Relaxed surfaces of SiFe3 (Fm-3m)

Miller indices refer to the conventional cell with roughly a = 5.6 Å. A slab's termination, or an adsorbate's site, needn't be the most stable one. Unless it was free, the lattice is the bulk crystal's, which may come from another functional.

A (110) slab (12 Fe and 4 Si atoms, net moment 24.9 μB), relaxed in RPBE:
16
Lattice="3.9932 0 0 0 5.6473 0 0 0 20.1298" pbc="T T F"
Si 0 0 7.039
Fe 0 2.824 7.023
Fe 1.997 1.366 7.065
Fe 1.997 4.282 7.065
Fe 0 1.427 9.029
Fe 0 4.22 9.029
Fe 1.997 0 9.09
Si 1.997 2.824 9.082
Si 0 0 11.048
Fe 0 2.824 11.039
Fe 1.997 1.396 11.101
Fe 1.997 4.251 11.101
Fe 1.997 0 13.107
Fe 0 1.458 13.065
Si 1.997 2.824 13.091
Fe 0 4.189 13.065

A (110) slab with C added as an adsorbate (1 C, 24 Fe and 8 Si atoms, net moment 48.4 μB), relaxed in RPBE with the first 16 atoms held:
33
Lattice="3.9932 5.6473 0 -3.9932 5.6473 0 0 0 20.1298" pbc="T T F"
Si 0 0 5.789
Fe 0 2.824 5.773
Fe -1.997 4.282 5.815
Fe 1.997 4.282 5.815
Si 0 5.647 5.789
Fe -1.997 7.013 5.815
Fe 1.997 7.013 5.815
Fe 0 8.471 5.773
Fe 0 1.427 7.779
Si -1.997 2.824 7.832
Si 1.997 2.824 7.832
Fe 0 4.22 7.779
Fe -1.997 5.647 7.84
Fe 1.997 5.647 7.84
Fe 0 7.075 7.779
Fe 0 9.867 7.779
Fe 0 2.873 9.786
Si -3.992 5.647 9.78
Si 0.001 5.647 9.772
Fe 0 8.422 9.786
Fe -2.022 4.26 9.869
Fe 2.024 4.261 9.87
Fe -2.022 7.034 9.869
Fe 2.024 7.033 9.87
Fe 0.005 4.303 11.822
Fe 0.005 6.992 11.822
Fe 0.004 1.654 11.851
Si -1.992 2.824 11.855
Fe -2.09 5.647 11.919
Fe 2.099 5.647 11.92
Si -1.992 8.47 11.855
Fe 0.004 9.64 11.851
C -3.989 5.647 12.586

A (110) slab with O added as an adsorbate (24 Fe, 1 O and 8 Si atoms, net moment 50.5 μB), relaxed in RPBE with the first 16 atoms held:
33
Lattice="3.9932 5.6473 0 -3.9932 5.6473 0 0 0 20.1298" pbc="T T F"
Si 0 0 5.789
Fe 0 2.824 5.773
Fe -1.997 4.282 5.815
Fe 1.997 4.282 5.815
Si 0 5.647 5.789
Fe -1.997 7.013 5.815
Fe 1.997 7.013 5.815
Fe 0 8.471 5.773
Fe 0 1.427 7.779
Si -1.997 2.824 7.832
Si 1.997 2.824 7.832
Fe 0 4.22 7.779
Fe -1.997 5.647 7.84
Fe 1.997 5.647 7.84
Fe 0 7.075 7.779
Fe 0 9.867 7.779
Fe -0.006 2.827 9.811
Si -0.005 5.647 9.779
Si 3.989 5.647 9.778
Fe -0.006 8.467 9.811
Fe -2.006 4.264 9.852
Fe 1.996 4.265 9.855
Fe -2.006 7.031 9.852
Fe 1.996 7.03 9.855
Si 1.988 2.821 11.809
Fe -0.008 4.257 11.809
Fe -0.008 7.037 11.809
Si 1.988 8.473 11.809
Fe -0.009 1.552 11.892
Fe -2.059 5.647 11.917
Fe 2.04 5.647 11.924
Fe -0.009 9.742 11.892
O 3.979 5.647 12.967

A (110) slab (24 Fe and 8 Si atoms, net moment 50.6 μB), relaxed in RPBE with the first 16 atoms held:
32
Lattice="3.9932 5.6473 0 -3.9932 5.6473 0 0 0 20.1298" pbc="T T F"
Si 0 0 5.789
Fe 0 2.824 5.773
Fe -1.997 4.282 5.815
Fe 1.997 4.282 5.815
Si 0 5.647 5.789
Fe -1.997 7.013 5.815
Fe 1.997 7.013 5.815
Fe 0 8.471 5.773
Fe 0 1.427 7.779
Si -1.997 2.824 7.832
Si 1.997 2.824 7.832
Fe 0 4.22 7.779
Fe -1.997 5.647 7.84
Fe 1.997 5.647 7.84
Fe 0 7.075 7.779
Fe 0 9.867 7.779
Fe -0.001 2.824 9.791
Si -0.001 5.647 9.796
Si 3.992 5.647 9.8
Fe -0.001 8.47 9.791
Fe -1.998 4.25 9.854
Fe 1.996 4.25 9.854
Fe -1.998 7.045 9.854
Fe 1.996 7.045 9.854
Fe -0.002 1.461 11.821
Fe -0.002 4.194 11.819
Fe -0.002 7.1 11.819
Fe -0.002 9.834 11.821
Si 1.994 2.823 11.85
Fe -2.002 5.647 11.86
Fe 1.998 5.647 11.86
Si 1.994 8.471 11.85
